Relaxed structures: Fm-3m Au(111) on Fm-3m Yb(111)

7 cells of Au(111) on 4 of Yb(111), with [3-1-2] along [10-1]; the film is strained by −1.7% and −1.7% in the plane and +2.3% along its normal. The learned potential PET-MAD placed the film on the substrate, for up to three pairs of terminations. DFT then relaxed up to 6 Å on each side of the interface, with the rest of the substrate held and the rest of the film rigid, and the same atoms of each slab alone.

The interface (Au35Yb16), relaxed in r2SCAN+rVV10:
51
Lattice="7.5654 0 0 -3.7827 6.5518 0 0 0 35.84" pbc="T T F"
Yb -0.001 0.013 6.955
Yb 3.781 0.013 6.955
Yb -1.893 3.289 6.955
Yb 1.89 3.289 6.955
Yb 1.893 1.096 10.114
Yb 5.676 1.096 10.114
Yb 0.002 4.372 10.114
Yb 3.785 4.372 10.114
Yb 0.014 2.178 13.145
Yb 3.796 2.169 13.175
Yb -1.872 5.458 13.175
Yb 1.896 5.458 13.176
Yb 0.011 0.001 16.279
Yb -1.863 3.268 16.276
Yb 1.91 3.264 16.279
Yb 0.012 6.542 16.407
Au 1.417 1.385 18.507
Au 6.207 1.372 18.511
Au 3.814 2.761 18.483
Au 0.011 3.781 18.507
Au -2.375 5.17 18.479
Au 2.411 5.157 18.49
Au 0.024 6.55 19.169
Au 0.033 2.186 21.067
Au 2.758 3.113 21.172
Au -2.132 4.082 21.169
Au 3.251 5.914 21.167
Au 2.11 0.329 21.304
Au 4.947 1.31 21.304
Au 0.597 4.917 21.304
Au 0.57 0.613 23.652
Au 3.272 1.549 23.652
Au 5.974 2.485 23.652
Au 1.111 3.421 23.652
Au 3.813 4.357 23.652
Au -1.051 5.293 23.652
Au 1.651 6.229 23.652
Au 6.52 0.923 26.084
Au 1.657 1.859 26.084
Au 4.359 2.795 26.084
Au -0.504 3.731 26.084
Au 2.197 4.667 26.084
Au -2.666 5.603 26.084
Au 0.036 6.539 26.084
Au 2.198 0.301 28.578
Au 4.9 1.237 28.578
Au 0.037 2.173 28.578
Au 2.739 3.109 28.578
Au -2.125 4.045 28.578
Au 0.577 4.981 28.578
Au 3.279 5.917 28.578

The strained slab of Fm-3m Au(111) alone (Au35), relaxed in r2SCAN+rVV10:
35
Lattice="7.5654 0 0 -3.7827 6.5518 0 0 0 23.04" pbc="T T F"
Au 3.823 0.03 6.647
Au 6.525 0.966 6.647
Au 1.661 1.902 6.647
Au 4.363 2.838 6.647
Au -0.5 3.774 6.647
Au 2.202 4.71 6.647
Au -2.662 5.646 6.647
Au 2.193 0.337 9.112
Au 4.895 1.273 9.112
Au 0.032 2.209 9.112
Au 2.734 3.145 9.112
Au -2.13 4.081 9.112
Au 0.572 5.017 9.112
Au 3.274 5.953 9.112
Au 0.57 0.641 11.52
Au 3.272 1.577 11.52
Au 5.973 2.513 11.52
Au 1.11 3.449 11.52
Au 3.812 4.385 11.52
Au -1.052 5.321 11.52
Au 1.65 6.257 11.52
Au 3.818 0.015 13.952
Au 6.52 0.951 13.952
Au 1.656 1.887 13.952
Au 4.358 2.823 13.952
Au -0.505 3.759 13.952
Au 2.197 4.695 13.952
Au -2.667 5.631 13.952
Au 2.198 0.329 16.445
Au 4.9 1.265 16.445
Au 0.036 2.2 16.445
Au 2.738 3.136 16.445
Au -2.125 4.072 16.445
Au 0.576 5.008 16.445
Au 3.278 5.944 16.445
